Relaxed structures from a DFT study of these cases:
- perovskite SrTiO3 with 1 Zr for Ti in 8 formula units; stress-free
- perovskite SrZrO3; stress-free

They can include metastable forms, forms that only their symmetry keeps from distorting, and reference structures, such as a clean host or a free molecule. Many lattices were held, and may come from another functional. Learned potentials proposed many of the starting structures, and made any amorphous part.

A crystal, started in the perovskite structure (24 O, 8 Sr, 7 Ti and 1 Zr atoms), loosely relaxed in PBEsol with the lattice free:
40
Lattice="7.8529 -0.006 -0.0115 -0.006 7.8552 -0.0116 -0.0115 -0.0116 7.8211" pbc="T T T"
O 1.789 2.255 0.042
Sr 3.906 3.912 -0.01
Sr 7.77 3.944 0.008
Sr 3.914 7.763 0.005
Sr 7.79 7.779 0.02
O 2.006 0.023 1.708
O 3.969 2.021 1.696
Ti 1.894 1.891 1.929
O 5.946 3.946 1.859
O 0.006 5.947 1.864
Ti 5.849 5.851 1.931
O 5.863 0.006 1.972
Ti 5.82 1.919 1.961
Ti 1.919 5.831 1.983
O 3.943 5.868 1.975
O 0.024 1.926 2.139
O 1.934 3.97 2.142
O 2.241 1.777 3.807
Sr 3.94 3.91 3.825
Sr 7.775 3.953 3.844
O 5.691 2.021 3.853
O 5.957 5.848 3.863
O 1.908 6.128 3.859
Sr 3.958 7.789 3.861
Sr 7.803 7.806 3.867
O 7.792 2.171 5.582
O 2.194 4.008 5.606
O 6.094 0.006 5.77
Zr 1.954 1.962 5.84
Ti 5.805 5.82 5.845
O 3.954 6.096 5.776
Ti 5.898 1.877 5.892
O 5.71 3.951 5.891
O 0.008 5.705 5.886
Ti 1.884 5.866 5.885
O 1.771 7.795 6.044
O 4.006 1.783 6.07
O 6.138 1.912 7.783
O 2.032 5.696 7.785
O 5.842 5.958 7.784

A crystal, started in the perovskite structure (Sr8Ti7ZrO24), relaxed in PBEsol with the lattice free:
{"group": "R3", "cell": {"a": 11.101, "c": 13.574}, "sites": [["O", "9b", 0.0073, 0.738, 0.9955], ["O", "9b", 0.0082, 0.7709, 0.4969], ["O", "9b", 0.0593, 0.8845, 0.1679], ["O", "9b", 0.0679, 0.396, 0.1768], ["O", "9b", 0.0762, 0.1667, 0.6691], ["O", "9b", 0.1042, 0.4316, 0.6752], ["O", "9b", 0.166, 0.0897, 0.835], ["O", "9b", 0.1699, 0.0561, 0.3415], ["Sr", "3a", 0, 0, 0.4973], ["Sr", "3a", 0, 0, 0.9936], ["Sr", "9b", 0.0082, 0.5051, 0.495], ["Sr", "9b", 0.1687, 0.8276, 0.329], ["Ti", "3a", 0, 0, 0.7452], ["Ti", "9b", 0.002, 0.4996, 0.2427], ["Ti", "9b", 0.0056, 0.5024, 0.7439], ["Zr", "3a", 0, 0, 0.2501]]}

A crystal, started in the perovskite structure (Sr8Ti7ZrO24), relaxed in r2SCAN+rVV10 with the lattice free:
{"group": "R3", "cell": {"a": 11.118, "c": 13.595}, "sites": [["O", "9b", 0.0069, 0.7393, 0.9955], ["O", "9b", 0.008, 0.7691, 0.4969], ["O", "9b", 0.0613, 0.8869, 0.167], ["O", "9b", 0.0696, 0.3983, 0.176], ["O", "9b", 0.0773, 0.1664, 0.6688], ["O", "9b", 0.1022, 0.4299, 0.6745], ["O", "9b", 0.1661, 0.0886, 0.8347], ["O", "9b", 0.1705, 0.0588, 0.3406], ["Sr", "3a", 0, 0, 0.4984], ["Sr", "3a", 0, 0, 0.9944], ["Sr", "9b", 0.0077, 0.5048, 0.4958], ["Sr", "9b", 0.169, 0.8283, 0.33], ["Ti", "3a", 0, 0, 0.7459], ["Ti", "9b", 0.0021, 0.4999, 0.2434], ["Ti", "9b", 0.0053, 0.5023, 0.7444], ["Zr", "3a", 0, 0, 0.2501]]}

A crystal, started in the perovskite structure (Sr8Ti7ZrO24), relaxed in LDA with the lattice free:
{"group": "R3", "cell": {"a": 10.999, "c": 13.42}, "sites": [["O", "9b", 0.0075, 0.7375, 0.994], ["O", "9b", 0.0081, 0.7715, 0.4955], ["O", "9b", 0.0572, 0.8827, 0.1671], ["O", "9b", 0.0677, 0.3947, 0.1766], ["O", "9b", 0.0764, 0.1669, 0.6683], ["O", "9b", 0.1054, 0.432, 0.6749], ["O", "9b", 0.1659, 0.0896, 0.8342], ["O", "9b", 0.17, 0.0541, 0.3411], ["Sr", "3a", 0, 0, 0.4981], ["Sr", "3a", 0, 0, 0.995], ["Sr", "9b", 0.009, 0.505, 0.4961], ["Sr", "9b", 0.1689, 0.827, 0.3299], ["Ti", "3a", 0, 0, 0.7468], ["Ti", "9b", 0.002, 0.4998, 0.2444], ["Ti", "9b", 0.0044, 0.5018, 0.7452], ["Zr", "3a", 0, 0, 0.2502]]}
